Relaxed surfaces of Zr5Al3N (P63/mcm)

Miller indices refer to the conventional cell with roughly a = 8.2 Å, c = 5.7 Å. A slab's termination, or an adsorbate's site, needn't be the most stable one. Unless it was free, the lattice is the bulk crystal's, which may come from another functional.

A (10-10) slab (12 Al, 4 N and 20 Zr atoms), relaxed in RPBE with the first 18 atoms held:
36
Lattice="5.6871 0 0 0 8.2918 0 0 0 27.9664" pbc="T T F"
Al 1.422 2.489 6.221
Al 4.265 5.803 6.221
Zr 0 0 6.747
Zr 2.844 0 6.747
Zr 4.265 3.216 7.569
Zr 1.422 5.076 7.569
Al 4.265 0.801 9.132
Zr 1.422 2.295 9.137
N 0 4.146 9.138
N 2.844 4.146 9.138
Zr 4.265 5.997 9.137
Al 1.422 7.49 9.132
Zr 4.265 3.223 10.74
Zr 1.422 5.068 10.74
Zr 0 0 11.536
Zr 2.844 0 11.536
Al 1.422 2.476 12.035
Al 4.265 5.816 12.035
Al 4.265 1.665 13.43
Al 1.422 6.626 13.43
Zr 0 4.146 13.911
Zr 2.844 4.146 13.911
Zr 1.422 0.923 14.713
Zr 4.265 7.369 14.713
N 0 0 16.32
N 2.844 0 16.32
Zr 4.265 1.85 16.322
Al 1.422 3.347 16.321
Al 4.265 4.945 16.321
Zr 1.422 6.442 16.322
Zr 1.422 0.931 17.886
Zr 4.265 7.36 17.886
Zr 0 4.146 18.707
Zr 2.844 4.146 18.707
Al 4.265 1.657 19.237
Al 1.422 6.635 19.237

A (10-10) slab with H added as an adsorbate (24 Al, 1 H, 8 N and 40 Zr atoms), relaxed in RPBE with the first 36 atoms held:
73
Lattice="5.6871 8.2918 0 -5.6871 8.2918 0 0 0 27.9664" pbc="T T F"
Al 1.422 2.489 6.221
Al -1.422 5.803 6.221
Al 1.422 10.78 6.221
Al -1.422 14.095 6.221
Zr 0 0 6.747
Zr -2.844 8.292 6.747
Zr 0 8.292 6.747
Zr 2.844 8.292 6.747
Zr -1.422 3.216 7.569
Zr 1.422 5.076 7.569
Zr -1.422 11.508 7.569
Zr 1.422 13.367 7.569
Zr 1.422 2.295 9.137
N -2.844 4.146 9.138
N 0 4.146 9.138
N 2.844 4.146 9.138
Zr -1.422 5.997 9.137
Al -4.265 7.49 9.132
Al 1.422 7.49 9.132
Al -1.422 9.093 9.132
Al 4.265 9.093 9.132
Zr 1.422 10.587 9.137
N 0 12.438 9.138
Zr -1.422 14.288 9.137
Zr -1.422 3.223 10.74
Zr 1.422 5.068 10.74
Zr -1.422 11.515 10.74
Zr 1.422 13.36 10.74
Zr 0 0 11.536
Zr -2.844 8.292 11.536
Zr 0 8.292 11.536
Zr 2.844 8.292 11.536
Al 1.422 2.476 12.035
Al -1.422 5.816 12.035
Al 1.422 10.767 12.035
Al -1.422 14.108 12.035
Al -4.265 6.622 13.424
Al 1.422 6.625 13.436
Al -1.42 9.955 13.431
Al 4.263 9.955 13.431
Zr -2.839 4.147 13.909
Zr 0.002 4.141 13.911
Zr -2.845 12.433 13.911
Zr -0.004 12.439 13.909
Zr -1.426 7.365 14.713
Zr 4.269 7.365 14.713
Zr -4.265 9.219 14.705
Zr 1.422 9.21 14.721
Al 1.422 3.352 16.328
Al -1.414 4.934 16.333
Zr -4.265 6.438 16.308
Zr 1.422 6.46 16.337
N -2.844 8.284 16.308
N -0.002 8.302 16.331
N 2.845 8.302 16.331
Zr -1.417 10.141 16.327
Zr 4.261 10.141 16.327
Al 1.422 11.645 16.294
Al -1.429 13.225 16.333
N 0.001 16.575 16.308
Zr -1.419 7.371 17.883
Zr 4.263 7.371 17.883
Zr -4.265 9.21 17.88
Zr 1.422 9.281 17.917
Zr 0.027 4.164 18.731
Zr 2.816 4.164 18.731
Zr -0.001 12.364 18.702
Zr 2.845 12.364 18.702
Al -4.265 6.596 19.219
Al -1.557 9.926 19.224
Al 4.401 9.926 19.224
Al 1.422 6.662 19.254
H 1.422 10.904 19.328

A (10-10) slab with H added as an adsorbate (24 Al, 1 H, 8 N and 40 Zr atoms), relaxed in RPBE with the first 36 atoms held:
73
Lattice="5.6871 8.2918 0 -5.6871 8.2918 0 0 0 27.9664" pbc="T T F"
Al 1.422 2.489 6.221
Al -1.422 5.803 6.221
Al 1.422 10.78 6.221
Al -1.422 14.095 6.221
Zr 0 0 6.747
Zr -2.844 8.292 6.747
Zr 0 8.292 6.747
Zr 2.844 8.292 6.747
Zr -1.422 3.216 7.569
Zr 1.422 5.076 7.569
Zr -1.422 11.508 7.569
Zr 1.422 13.367 7.569
Zr 1.422 2.295 9.137
N -2.844 4.146 9.138
N 0 4.146 9.138
N 2.844 4.146 9.138
Zr -1.422 5.997 9.137
Al -4.265 7.49 9.132
Al 1.422 7.49 9.132
Al -1.422 9.093 9.132
Al 4.265 9.093 9.132
Zr 1.422 10.587 9.137
N 0 12.438 9.138
Zr -1.422 14.288 9.137
Zr -1.422 3.223 10.74
Zr 1.422 5.068 10.74
Zr -1.422 11.515 10.74
Zr 1.422 13.36 10.74
Zr 0 0 11.536
Zr -2.844 8.292 11.536
Zr 0 8.292 11.536
Zr 2.844 8.292 11.536
Al 1.422 2.476 12.035
Al -1.422 5.816 12.035
Al 1.422 10.767 12.035
Al -1.422 14.108 12.035
Al -4.265 6.622 13.421
Al 1.422 6.624 13.432
Al -1.427 9.959 13.429
Al 4.27 9.959 13.429
Zr -0.013 4.157 13.937
Zr -2.83 12.449 13.937
Zr 0.008 12.43 13.89
Zr 2.836 12.43 13.89
Zr -1.419 7.364 14.712
Zr 4.262 7.364 14.712
Zr -4.265 9.209 14.702
Zr 1.422 9.213 14.723
N 0.001 0.001 16.311
Al 1.422 3.316 16.295
Al -1.493 4.941 16.316
Zr -4.265 6.442 16.312
Zr 1.422 6.419 16.326
N -2.845 8.292 16.311
N 0.002 8.283 16.331
N 2.842 8.283 16.331
Zr -1.42 10.139 16.322
Zr 4.263 10.139 16.322
Al 1.422 11.658 16.325
Al -1.35 13.233 16.316
Zr -1.441 7.361 17.886
Zr 4.285 7.361 17.886
Zr -4.265 9.222 17.881
Zr 1.422 9.246 17.893
Zr -0.009 4.151 18.635
Zr -2.835 12.443 18.635
Zr -0.001 12.429 18.743
Zr 2.844 12.429 18.743
Al -4.265 6.646 19.225
Al 1.422 6.697 19.183
Al -1.444 9.958 19.233
Al 4.287 9.958 19.233
H 1.422 5.087 19.993

A (10-10) slab with H added as an adsorbate (24 Al, 1 H, 8 N and 40 Zr atoms), relaxed in RPBE with the first 36 atoms held:
73
Lattice="5.6871 8.2918 0 -5.6871 8.2918 0 0 0 27.9664" pbc="T T F"
Al 1.422 2.489 6.221
Al -1.422 5.803 6.221
Al 1.422 10.78 6.221
Al -1.422 14.095 6.221
Zr 0 0 6.747
Zr -2.844 8.292 6.747
Zr 0 8.292 6.747
Zr 2.844 8.292 6.747
Zr -1.422 3.216 7.569
Zr 1.422 5.076 7.569
Zr -1.422 11.508 7.569
Zr 1.422 13.367 7.569
Zr 1.422 2.295 9.137
N -2.844 4.146 9.138
N 0 4.146 9.138
N 2.844 4.146 9.138
Zr -1.422 5.997 9.137
Al -4.265 7.49 9.132
Al 1.422 7.49 9.132
Al -1.422 9.093 9.132
Al 4.265 9.093 9.132
Zr 1.422 10.587 9.137
N 0 12.438 9.138
Zr -1.422 14.288 9.137
Zr -1.422 3.223 10.74
Zr 1.422 5.068 10.74
Zr -1.422 11.515 10.74
Zr 1.422 13.36 10.74
Zr 0 0 11.536
Zr -2.844 8.292 11.536
Zr 0 8.292 11.536
Zr 2.844 8.292 11.536
Al 1.422 2.476 12.035
Al -1.422 5.816 12.035
Al 1.422 10.767 12.035
Al -1.422 14.108 12.035
Al -4.262 6.625 13.431
Al 1.424 6.623 13.427
Al -1.427 9.959 13.427
Al 4.261 9.96 13.426
Zr -2.844 4.147 13.939
Zr 0.013 4.136 13.9
Zr 2.845 4.147 13.923
Zr -0.013 12.443 13.897
Zr -1.417 7.371 14.706
Zr 4.274 7.367 14.722
Zr -4.271 9.218 14.724
Zr 1.414 9.214 14.705
N 0 0.003 16.336
Al 1.408 3.348 16.329
Al -1.372 4.952 16.308
Zr -4.248 6.435 16.315
Zr 1.433 6.444 16.325
N -2.846 8.297 16.32
N 0.001 8.293 16.317
N 2.847 8.292 16.311
Zr -1.434 10.141 16.326
Zr 4.241 10.158 16.3
Al 1.364 11.635 16.308
Al -1.404 13.234 16.329
Zr -1.424 7.367 17.882
Zr 4.278 7.376 17.899
Zr -4.293 9.212 17.906
Zr 1.435 9.224 17.884
Zr 2.852 12.403 18.63
Zr 0.005 4.147 18.725
Zr -2.841 12.432 18.696
Zr 0.008 12.46 18.737
Al -4.11 6.579 19.223
Al 1.442 6.635 19.232
H 5.537 8.462 19.183
Al -1.398 9.954 19.233
Al 4.199 9.971 19.231

A (10-10) slab (24 Al, 8 N and 40 Zr atoms), relaxed in RPBE with the first 36 atoms held:
72
Lattice="5.6871 8.2918 0 -5.6871 8.2918 0 0 0 27.9664" pbc="T T F"
Al 1.422 2.489 6.221
Al -1.422 5.803 6.221
Al 1.422 10.78 6.221
Al -1.422 14.095 6.221
Zr 0 0 6.747
Zr -2.844 8.292 6.747
Zr 0 8.292 6.747
Zr 2.844 8.292 6.747
Zr -1.422 3.216 7.569
Zr 1.422 5.076 7.569
Zr -1.422 11.508 7.569
Zr 1.422 13.367 7.569
Zr 1.422 2.295 9.137
N -2.844 4.146 9.138
N 0 4.146 9.138
N 2.844 4.146 9.138
Zr -1.422 5.997 9.137
Al -4.265 7.49 9.132
Al 1.422 7.49 9.132
Al -1.422 9.093 9.132
Al 4.265 9.093 9.132
Zr 1.422 10.587 9.137
N 0 12.438 9.138
Zr -1.422 14.288 9.137
Zr -1.422 3.223 10.74
Zr 1.422 5.068 10.74
Zr -1.422 11.515 10.74
Zr 1.422 13.36 10.74
Zr 0 0 11.536
Zr -2.844 8.292 11.536
Zr 0 8.292 11.536
Zr 2.844 8.292 11.536
Al 1.422 2.476 12.035
Al -1.422 5.816 12.035
Al 1.422 10.767 12.035
Al -1.422 14.108 12.035
Al -4.265 6.625 13.428
Al 1.422 6.627 13.43
Al -1.423 9.959 13.428
Al 4.267 9.959 13.428
Zr -2.842 4.147 13.912
Zr 0.001 4.146 13.914
Zr 2.842 4.146 13.914
Zr -0.002 12.439 13.912
Zr -1.422 7.37 14.712
Zr 4.266 7.37 14.712
Zr -4.265 9.215 14.712
Zr 1.422 9.216 14.71
N 0 0.002 16.319
Al 1.422 3.344 16.32
Al -1.427 4.948 16.32
Zr -4.265 6.443 16.32
Zr 1.422 6.443 16.323
N -2.844 8.293 16.319
N 0 8.294 16.319
N 2.843 8.294 16.319
Zr -1.421 10.144 16.32
Zr 4.265 10.144 16.32
Al 1.422 11.642 16.32
Al -1.416 13.24 16.32
Zr -1.421 7.364 17.886
Zr 4.265 7.364 17.886
Zr -4.265 9.222 17.883
Zr 1.422 9.226 17.885
Zr -2.842 4.146 18.701
Zr 0.001 4.149 18.694
Zr 2.843 4.149 18.694
Zr -0.001 12.438 18.701
Al -4.265 6.634 19.232
Al 1.422 6.635 19.234
Al -1.422 9.952 19.234
Al 4.266 9.952 19.234
